Relaxed structures: Fm-3m NaF(100) on P63/mmc InGaO3(10-12)

4 cells of NaF(100) on 1 of InGaO3(10-12), with [011] along [1-210]; the film is strained by +3.7% and +3.3% in the plane and −1.1% along its normal. The learned potential PET-MAD placed the film on the substrate, for up to three pairs of terminations. DFT then relaxed up to 6 Å on each side of the interface, with the rest of the substrate held and the rest of the film rigid, and the same atoms of each slab alone.

The interface (32 F, 14 Ga, 14 In, 32 Na and 42 O atoms), relaxed in r2SCAN+rVV10:
134
Lattice="3.3215 0 0 0 13.3323 0 0 0 50.4" pbc="T T F"
O 1.643 6.358 7.432
O 1.664 2.352 7.717
O 3.318 10.963 8.204
Ga 0.003 2.117 8.378
In 3.307 5.934 8.475
In 1.659 12.188 8.856
O 3.321 0.28 9.03
Ga 0 9.484 9.324
O 3.319 7.758 9.898
O 0.001 3.117 10.018
O 1.665 5.364 9.996
O 1.662 10.02 10.081
Ga 1.662 3.62 10.818
O 1.662 12.451 11.005
In 0.001 0.505 11.298
In 1.659 7.049 11.268
O 1.663 1.823 11.707
Ga 1.661 10.677 11.86
O 1.66 4.423 12.595
O 0 6.609 12.59
O 1.661 8.874 12.554
O 0.001 11.049 12.653
O 0 0.339 13.484
Ga 0 4.827 13.463
In 1.661 1.701 13.895
In 0 8.367 13.895
O 0 3.063 14.306
Ga 0 11.907 14.328
O 0 5.655 15.193
O 1.661 7.832 15.214
O 0 10.143 15.171
O 1.661 12.321 15.193
O 1.661 1.58 16.079
Ga 1.661 6.069 16.058
In 0 2.942 16.49
In 1.661 9.608 16.49
O 1.661 4.305 16.901
Ga 1.661 13.148 16.923
O 0 0.23 17.788
O 1.661 6.896 17.788
O 0 9.074 17.809
O 1.661 11.385 17.766
O 0 2.821 18.674
Ga 0 7.31 18.653
In 1.661 4.184 19.085
In 0 10.85 19.085
Ga 0 1.057 19.518
O 0 5.546 19.496
O 0.024 12.652 20.293
O 3.244 8.132 20.361
O 1.659 10.32 20.369
O 1.67 1.408 20.465
Ga 1.565 8.564 21.212
O 1.668 4.058 21.309
In 1.69 12.167 21.575
In 3.289 5.468 21.69
O 1.618 6.786 22.075
Ga 1.715 2.239 22.18
O 0.025 11.411 22.671
O 0.058 2.637 22.944
O 1.318 9.213 22.964
O 1.779 0.416 23.181
Ga 2.853 9.932 23.807
O 3.254 5.544 23.965
In 1.375 7.118 24.268
In 0.249 12.784 24.32
Ga 0.098 3.752 24.468
O 2.998 8.336 24.839
O 2.062 11.387 24.901
O 1.758 3.387 25.156
F 0.296 0.21 26.362
F 1.113 6.659 26.587
Na 1.942 1.836 26.884
Na 2.391 8.471 27.015
Na 1.989 4.739 27.086
Na 2.307 11.434 27.087
F 0.665 9.989 27.344
F 0.275 3.287 27.379
Na 0.574 6.654 29.319
Na 0.49 0.013 29.411
F 2.118 1.576 29.377
F 2.171 5.028 29.387
F 2.261 8.271 29.382
F 2.197 11.735 29.368
Na 0.473 3.294 29.475
Na 0.587 9.96 29.462
Na 2.17 1.64 31.668
F 0.514 3.31 31.684
Na 2.188 5.008 31.654
F 0.54 6.653 31.651
Na 2.208 8.292 31.655
F 0.541 9.991 31.675
Na 2.191 11.663 31.661
F 0.517 13.318 31.67
F 2.189 1.652 33.929
Na 0.528 3.318 33.929
F 2.189 4.985 33.929
Na 0.528 6.651 33.929
F 2.189 8.318 33.929
Na 0.528 9.984 33.929
F 2.189 11.651 33.929
Na 0.528 13.318 33.929
Na 2.189 1.652 36.178
F 0.528 3.318 36.178
Na 2.189 4.985 36.178
F 0.528 6.651 36.178
Na 2.189 8.318 36.178
F 0.528 9.984 36.178
Na 2.189 11.651 36.178
F 0.528 13.318 36.178
F 2.189 1.652 38.426
Na 0.528 3.318 38.426
F 2.189 4.985 38.426
Na 0.528 6.651 38.426
F 2.189 8.318 38.426
Na 0.528 9.984 38.426
F 2.189 11.651 38.426
Na 0.528 13.318 38.426
Na 2.196 1.655 40.694
F 0.534 3.321 40.691
Na 2.195 4.988 40.694
F 0.534 6.654 40.691
Na 2.195 8.321 40.694
F 0.534 9.987 40.691
Na 2.195 11.654 40.694
F 0.534 13.32 40.691
Na 0.528 3.316 42.944
Na 0.528 6.649 42.944
Na 0.528 9.982 42.944
Na 0.528 13.315 42.944
F 2.191 1.65 42.976
F 2.191 4.983 42.976
F 2.191 8.316 42.976
F 2.191 11.649 42.976

The strained slab of Fm-3m NaF(100) alone (32 F and 32 Na atoms), relaxed in r2SCAN+rVV10:
64
Lattice="3.3215 0 0 0 13.3323 0 0 0 30.24" pbc="T T F"
Na 2.193 1.65 7.221
F 0.532 3.315 7.189
Na 2.192 4.977 7.22
F 0.529 6.649 7.188
Na 2.187 8.313 7.22
F 0.53 9.982 7.192
Na 2.191 11.649 7.222
F 0.531 13.316 7.189
F 2.194 1.654 9.477
Na 0.531 3.32 9.477
F 2.19 4.986 9.478
Na 0.529 6.653 9.471
F 2.187 8.319 9.476
Na 0.527 9.986 9.475
F 2.191 11.652 9.478
Na 0.529 13.318 9.472
Na 2.191 1.655 11.742
F 0.532 3.323 11.743
Na 2.19 4.988 11.741
F 0.531 6.657 11.741
Na 2.189 8.322 11.741
F 0.531 9.988 11.741
Na 2.189 11.653 11.741
F 0.532 13.321 11.742
F 2.192 1.657 14.006
Na 0.531 3.324 14.006
F 2.192 4.99 14.006
Na 0.531 6.657 14.006
F 2.192 8.324 14.006
Na 0.531 9.99 14.006
F 2.192 11.657 14.006
Na 0.531 13.323 14.006
Na 2.192 1.657 16.254
F 0.531 3.324 16.254
Na 2.192 4.99 16.254
F 0.531 6.657 16.254
Na 2.192 8.324 16.254
F 0.531 9.99 16.254
Na 2.192 11.657 16.254
F 0.531 13.323 16.254
F 2.192 1.657 18.503
Na 0.531 3.324 18.503
F 2.192 4.99 18.503
Na 0.531 6.657 18.503
F 2.192 8.324 18.503
Na 0.531 9.99 18.503
F 2.192 11.657 18.503
Na 0.531 13.323 18.503
Na 2.198 1.661 20.771
F 0.537 3.327 20.768
Na 2.198 4.994 20.771
F 0.537 6.66 20.768
Na 2.198 8.327 20.771
F 0.537 9.993 20.768
Na 2.198 11.66 20.771
F 0.537 13.326 20.768
Na 0.531 3.321 23.021
Na 0.531 6.655 23.021
Na 0.531 9.988 23.021
Na 0.531 13.321 23.021
F 2.193 1.655 23.052
F 2.193 4.989 23.052
F 2.193 8.322 23.052
F 2.193 11.655 23.052
